Relaxed structures: Mg3Ba on amorphous HfO2

The learned potential PET-MAD made the oxide and the electrode by melting and quenching. DFT then relaxed the atoms toward forces of 0.1 eV/Å.

A periodic stack of oxide and electrode (Ba9Hf42Mg27O84), relaxed in r2SCAN:
162
Lattice="10.5 0 0 0 10.5 0 0 0 26.706" pbc="T T T"
O 9.816 0.239 0.109
O 3.548 3.936 0.121
O 1.779 6.103 0.367
Hf 5.588 10.405 0.423
Hf 6.846 2.943 0.461
Hf 6.087 7.103 0.546
O 4.461 8.688 0.743
O 1.59 8.68 0.781
O 4.276 6.243 0.941
O 7.127 8.956 0.876
O 4.968 1.819 1.113
O 9.643 8.341 1.177
O 10.061 5.443 1.309
O 2.296 0.832 1.474
Hf 10.235 3.473 1.52
O 7.632 6.362 1.698
Hf 0.344 10.092 1.687
Hf 0.668 7.057 1.921
O 5.649 3.993 2.061
Hf 3.737 4.663 2.084
O 0.007 1.612 2.407
O 7.448 2.225 2.381
O 1.684 3.588 2.518
O 5.632 10.375 2.485
Hf 8.092 8.325 2.672
O 8.967 10.161 2.832
O 2.587 7.815 2.933
O 5.869 7.754 2.86
Hf 7.397 4.619 3.068
Hf 4.272 8.957 3.07
Hf 5.599 1.823 3.217
Hf 2.095 1.669 3.369
O 1.274 5.852 3.529
O 9.746 7.498 3.537
O 3.823 2.911 3.572
O 9.404 3.602 3.621
Hf 8.846 1.456 3.707
O 1.159 10.251 3.741
O 4.167 5.623 3.887
O 3.842 0.42 4.139
O 7.004 0.885 4.624
O 6.232 3.427 4.56
Hf 0.696 4.271 4.631
O 7.902 5.834 4.664
Hf 6.043 6.698 4.714
Hf 2.583 6.85 4.757
O 7.56 8.428 4.782
O 4.179 8.21 4.996
O 1.24 2.373 5.056
Hf 4.394 4.014 5.356
O 9.452 0.733 5.496
Hf 9.325 7.071 5.595
O 1.058 7.882 5.607
Hf 0.623 9.885 5.63
O 2.478 4.852 5.681
O 10.161 5.23 5.986
Hf 7.699 10.06 6.018
Hf 4.107 0.307 6.123
O 5.393 5.483 6.28
O 4.151 2.256 6.43
O 9.481 8.993 6.547
O 2.204 0.016 6.671
O 5.784 9.939 6.717
Ba 7.817 4.262 7.033
O 8.079 6.846 7.181
Ba 1.826 2.578 7.881
Ba 5.535 7.587 8.064
Ba 9.413 7.98 9.119
Mg 7.55 1.253 10.209
Mg 10.09 3.954 10.698
Mg 7.005 5.095 10.682
Mg 3.965 10.411 11.295
Mg 2.204 2.588 11.67
Mg 6.473 8.198 11.678
Ba 2.675 6.359 11.828
Mg 5.13 2.969 12.115
Mg 9.095 6.252 12.523
Mg 8.092 3.222 13.013
Ba 10.499 0.16 13.219
Mg 6.736 0.469 13.447
Mg 5.976 5.664 13.558
Mg 0.314 3.911 14.055
Mg 4.817 8.58 14.129
Mg 3.689 1.04 14.462
Mg 3.253 4.038 14.586
Mg 0.264 7.181 14.747
Mg 7.781 8.25 14.657
Mg 6.046 3.026 15.239
Mg 8.297 5.204 15.683
Mg 8.914 2.056 15.914
Mg 2.526 8.948 16.102
Mg 1.386 1.646 16.805
Mg 10.033 9.498 16.925
Mg 4.072 3.205 17.523
Ba 6.093 10.416 17.528
Ba 1.047 5.335 17.589
Mg 7.168 3.458 18.188
Mg 2.057 9.739 18.815
Mg 9.491 1.151 18.904
O 10.481 6.029 19.794
Ba 4.992 6.977 19.769
O 2.99 0.662 19.894
O 7.288 4.557 19.881
O 7.594 7.782 20.143
Hf 1.655 2.137 20.195
Hf 8.528 6.088 20.4
O 5.656 9.874 20.369
O 10.293 1.805 20.738
O 1.998 4.045 20.749
Hf 4.443 0.681 21.277
O 4.838 2.818 21.312
Hf 1.207 5.887 21.424
Hf 7.218 9.218 21.554
O 9.193 9.83 21.579
Hf 6.528 3.918 21.687
O 3.311 6.082 21.75
O 7.096 5.826 21.986
O 9.705 5.933 22.129
O 2.565 1.848 22.204
O 3.333 9.538 22.186
O 7.117 0.652 22.418
Hf 9.245 1.228 22.394
O 8.188 3.144 22.411
Hf 3.253 3.771 22.49
O 1.359 7.639 22.493
O 5.532 7.933 22.554
Hf 3.511 7.708 23.056
O 8.165 8.211 23.137
Hf 10.275 8.757 23.068
O 0.653 0.026 23.171
O 5.124 4.597 23.194
O 1.298 4.726 23.196
O 4.684 0.871 23.313
Hf 9.549 4.476 23.493
O 10.27 2.585 23.696
Hf 2.749 0.236 23.843
Hf 6.892 6.868 23.832
O 8.687 0.618 24.446
Hf 6.427 0.937 24.382
O 7.891 5.136 24.404
O 3.146 3.435 24.521
O 2.929 8.829 24.704
O 3.016 6.208 24.784
O 10.048 8.591 24.972
O 6.479 9.577 25.127
O 5.981 2.857 25.191
Hf 4.888 4.623 25.209
O 5.346 6.771 25.197
O 10.257 5.222 25.26
O 1.679 1.038 25.372
Hf 1.712 4.789 25.417
Hf 10.239 1.674 25.472
O 4.2 0.59 25.71
O 7.804 7.262 25.838
Hf 8.49 9.329 25.951
Hf 2.982 7.654 26.442
O 7.159 0.996 26.504
O 8.952 3.113 26.471
O 6.477 4.957 26.541
Hf 8.547 5.419 26.539
O 1.021 3.09 26.579
Hf 3.027 1.925 26.655

A periodic stack of oxide and electrode (Ba9Hf42Mg27O84), relaxed in r2SCAN:
162
Lattice="10.5 0 0 0 10.5 0 0 0 27.137" pbc="T T T"
O 4.506 9.655 0.023
Hf 0.814 4.185 0.217
Hf 1.133 0.485 0.308
O 7.149 9.229 0.278
O 9.393 0.37 0.394
Hf 7.432 3.758 0.456
Hf 4.669 5.892 0.694
O 6.814 5.709 0.841
O 3.046 7.418 0.82
O 9.384 7.963 0.865
O 5.615 1.452 1.096
Hf 3.792 2.915 1.087
Hf 0.935 7.482 1.194
Hf 7.463 7.539 1.514
O 1.971 3.384 1.822
O 10.012 3.764 1.801
O 5.395 7.5 1.778
O 2.433 10.155 1.822
Hf 9.15 1.8 1.991
Hf 4.132 9.067 1.978
O 0.539 1.057 2.225
O 4.326 4.702 2.2
O 7.403 3.177 2.429
O 0.796 5.99 2.574
O 0.406 8.513 2.953
O 7.875 0.599 3.05
O 4.173 2.398 3.066
Hf 6.064 1.58 3.176
O 8.074 6.056 3.308
O 7.392 8.484 3.259
O 5.027 10.236 3.312
Hf 0.826 3.919 3.501
Hf 1.298 10.195 3.554
O 3.2 8.397 3.71
O 9.527 2.638 3.959
Hf 10.122 6.925 4.133
Hf 4.327 4.199 4.17
Hf 8.153 4.135 4.351
O 2.501 4.971 4.418
O 10.101 0.029 4.639
O 6.202 3.304 4.602
O 10.048 4.999 4.704
O 4.972 6.117 4.672
Hf 6.879 7.002 4.754
Hf 7.994 9.873 4.761
O 1.268 2.546 5.049
Hf 2.981 6.948 5.018
O 2.543 0.099 5.137
O 6.31 0.778 5.152
O 8.836 8.007 5.273
Hf 4.536 9.791 5.324
O 1.073 7.304 5.421
O 6.297 8.725 5.655
Hf 9.867 1.722 5.855
O 4.027 3.078 5.895
O 7.504 5.505 5.865
O 8.303 3.015 6.189
Hf 2.544 1.763 6.437
O 3.755 8.181 6.353
Hf 5.827 2.304 6.514
O 8.597 0.223 6.567
O 4.393 0.684 6.8
O 0.726 1.245 7.293
Ba 0.27 8.914 7.284
Mg 8.031 4.52 7.579
Mg 7.707 0.224 8.345
Ba 5.252 7.213 8.293
Mg 4.354 0.749 8.853
Mg 3.756 3.713 9.065
Mg 6.611 2.784 9.675
Ba 0.585 1.805 9.903
Mg 8.435 8.09 9.966
Mg 2.062 6.111 10.261
Mg 3.276 9.196 10.793
Mg 6.232 10.112 10.78
Mg 0.39 8.68 11.592
Mg 4.139 1.681 11.768
Mg 5.777 7.348 11.935
Ba 9.002 5.249 12.23
Mg 5.149 4.47 12.258
Mg 7.205 1.855 12.719
Mg 2.883 7.121 13.023
Mg 8.084 9.074 12.959
Mg 2.183 10.272 13.469
Mg 9.941 0.914 13.642
Mg 5.125 9.764 13.58
Ba 2.269 3.528 14.473
Mg 10.407 8.25 14.69
Mg 5.894 3.022 15.445
Ba 6.464 6.753 15.499
Mg 7.424 0.217 15.618
Mg 9.015 3.209 15.633
Mg 2.765 8.074 15.857
Mg 4.137 0.499 16.136
Mg 1.035 0.434 16.327
Mg 0.359 5.788 16.738
Ba 3.404 3.731 18.855
Ba 3.582 8.939 19.278
Ba 9.568 2.958 19.587
O 1.268 8.157 20.003
O 3.773 1.397 20.343
O 3.245 6.022 20.317
O 0.602 0.684 20.361
O 10.017 5.765 20.641
O 7.311 2.611 21.002
Hf 1.358 6.416 21.031
O 1.284 3.238 21.144
O 8.632 8.751 21.119
Hf 0.127 9.4 21.058
O 4.792 3.9 21.218
Hf 2.094 1.437 21.521
Hf 5.445 2.02 21.529
Hf 4.876 5.906 21.518
O 7.063 5.636 21.661
O 4.488 8.085 21.678
Hf 8.764 6.801 21.822
O 1.984 9.816 22.242
O 6.056 10.436 22.246
O 0.283 7.685 22.386
Hf 7.833 3.822 22.636
O 1.82 5.358 22.768
O 3.813 1.201 22.875
Hf 4.234 9.58 22.928
O 9.833 10.106 22.923
Hf 0.352 3.766 22.964
Hf 7.825 9.745 22.965
O 6.301 2.557 23.294
O 7.431 7.853 23.276
O 9.25 5.484 23.368
O 4.537 5.911 23.441
O 1.393 2.028 23.468
O 9.146 2.842 23.991
Hf 0.84 9.155 24.067
O 5.027 8.696 24.538
O 3.64 3.529 24.606
O 6.784 4.864 24.555
Hf 2.704 5.441 24.605
Hf 6.19 6.838 24.618
O 2.202 7.438 24.645
O 2.74 10.005 24.713
Hf 2.912 1.611 24.77
Hf 5.611 3.254 25.004
O 0.806 4.658 25.002
O 9.992 7.974 25.014
O 7.782 10.353 25.024
O 4.901 1.265 25.287
O 0.028 0.069 25.418
Hf 9.511 5.955 25.361
Hf 9.172 1.828 25.754
O 7.786 7.108 25.844
O 4.554 6.632 25.912
Hf 3.355 8.418 26.011
O 7.133 2.259 26.085
O 8.996 4.317 26.442
Hf 8.981 9.159 26.367
Hf 6.097 0.336 26.614
O 0.459 2.346 26.578
O 2.816 1.58 26.895
O 2.835 4.712 26.947
O 1.401 9.009 26.877
O 5.319 3.879 27.029
O 0.377 6.153 26.959

A periodic stack of oxide and electrode (Ba9Hf42Mg27O84), relaxed in r2SCAN:
162
Lattice="10.5 0 0 0 10.5 0 0 0 26.8662" pbc="T T T"
Hf 8.614 9.38 0.046
Hf 5.438 7.097 0.187
O 6.876 8.611 0.191
O 4.362 0.497 0.401
O 1.587 0.509 0.483
O 1.181 5.467 0.777
O 9.827 7.978 0.948
O 4.617 3.581 1.046
O 2.023 8.175 1.008
O 6.614 1.287 1.276
O 6.769 5.896 1.303
O 3.694 6.05 1.306
O 4.473 8.601 1.395
O 9.21 5.138 1.56
O 2.201 3.263 1.729
O 10.247 2.313 1.771
O 8.996 10.161 1.94
Hf 0.414 4.301 2.267
Hf 5.187 10.428 2.276
Hf 1.78 1.298 2.388
Hf 8.238 1.574 2.527
Hf 3.8 4.327 2.703
O 3.661 1.004 2.829
Hf 3.157 7.6 2.781
O 7.407 3.383 2.859
Hf 10.088 8.618 2.878
Hf 7.826 5.303 3.087
O 1.048 7.164 3.222
O 1.025 10.103 3.3
O 8.757 7.234 3.527
O 6.798 0.281 3.552
O 1.902 4.719 3.702
O 4.378 6.097 3.653
O 4.392 9.111 3.744
O 9.629 4.45 4.018
O 8.992 1.488 4.449
O 1.371 1.997 4.375
O 4.206 3.456 4.424
O 6.905 6.054 4.79
O 2.71 7.71 4.929
O 9.454 9.419 4.892
Hf 1.367 6.227 5.065
Hf 0.516 0.278 5.258
Hf 7.469 0.154 5.415
Hf 2.502 3.356 5.526
Hf 8.451 7.378 5.548
Hf 4.945 5.843 5.615
Hf 9.562 3.16 5.695
Hf 3.929 9.228 5.67
O 5.326 0.284 5.948
O 2.989 5.322 6.081
O 10.345 6.989 6.083
O 0.703 4.213 6.158
O 2.153 10.111 6.19
O 7.386 8.871 6.335
O 4.907 7.652 6.507
O 7.406 1.727 6.648
O 5.682 4.227 6.612
O 10.403 1.525 6.728
Hf 5.392 2.247 6.841
O 3.354 2.284 6.93
Mg 7.422 4.811 7.447
Mg 6.389 7.999 7.88
Ba 0.025 5.749 8.393
Ba 2.179 0.752 8.674
Ba 8.391 1.557 9.149
Mg 5.096 2.941 10.091
Mg 8.35 8.377 10.334
Mg 7.072 5.556 10.373
Mg 5.149 8.502 10.633
Mg 2.276 7.062 11.043
Mg 1.861 3.795 11.207
Mg 9.746 5.692 11.912
Mg 4.621 5.418 12.437
Mg 7.295 3.15 12.495
Mg 6.926 10.399 12.6
Ba 0.124 9.401 12.934
Mg 6.97 7.362 13.12
Mg 3.739 8.459 13.337
Ba 3.947 1.999 13.71
Mg 10.28 3.094 13.796
Mg 1.802 5.741 13.811
Mg 9.371 6.035 14.81
Mg 6.707 4.557 14.958
Mg 7.458 1.563 15.149
Mg 5.7 9.408 15.393
Mg 8.491 8.909 15.497
Mg 4.38 6.454 15.578
Mg 10.458 0.917 16.332
Mg 1.672 3.673 16.458
Mg 9.008 3.749 16.886
Mg 7.153 6.842 17.374
Ba 0.701 7.37 17.463
Ba 3.263 0.209 17.815
Ba 5.368 3.878 18.404
Ba 7.789 10.473 18.569
Mg 10.442 2.508 19.202
O 1.493 1.33 19.74
O 0.145 8.21 19.82
O 4.505 1.456 20.163
O 3.023 9.425 20.174
O 3.485 4.042 20.379
Hf 0.972 9.915 20.54
O 6.612 3.729 20.733
O 8.842 5.815 20.715
O 6.673 8.95 20.67
O 7.361 1.06 20.902
Hf 2.853 2.208 20.921
Hf 7.057 6.989 20.944
O 4.948 7.106 21.035
O 9.788 2.928 21.068
O 1.704 6.089 21.323
Hf 4.635 9.157 21.253
O 9.782 0.094 21.406
Hf 3.559 5.667 21.453
Hf 10.47 6.99 21.458
Hf 5.87 2.072 21.69
Hf 8.319 4.152 21.699
O 8.65 8.009 22.092
Hf 7.904 10.009 22.133
O 1.83 0.74 22.217
O 0.956 8.639 22.29
O 5.685 0.071 22.509
O 3.959 2.293 22.636
Hf 10.321 1.768 22.817
O 7.072 5.808 22.796
O 3.8 8.892 23.014
O 1.31 3.248 23.164
O 4.215 5.111 23.157
O 6.606 3.105 23.349
O 10 6.037 23.26
O 8.521 0.886 23.453
O 9.084 3.563 23.503
Hf 1.981 9.62 23.673
O 7.083 8.833 23.887
Hf 8.438 7.179 24.127
Hf 2.752 2.156 24.235
Hf 5.768 4.812 24.296
Hf 5.421 9.835 24.447
O 0.97 0.815 24.54
Hf 0.191 4.443 24.6
O 3.464 0.279 24.781
Hf 8.068 2.224 24.862
O 6.29 0.98 25.229
O 1.736 5.755 25.247
O 4.117 3.166 25.336
O 9.488 8.453 25.295
O 7.011 6.251 25.395
O 1.721 8.634 25.382
O 9.564 5.963 25.71
O 4.554 8.483 25.699
O 1.585 3.193 25.78
O 4.598 5.666 25.826
O 6.805 3.606 25.974
O 9.404 3.464 26.155
O 8.902 0.818 26.26
Hf 0.196 1.74 26.334
Hf 0.692 7.187 26.487
Hf 2.948 4.713 26.586
Hf 3.06 9.502 26.746
Hf 5.396 2.155 26.758
Hf 8.109 5.033 26.768
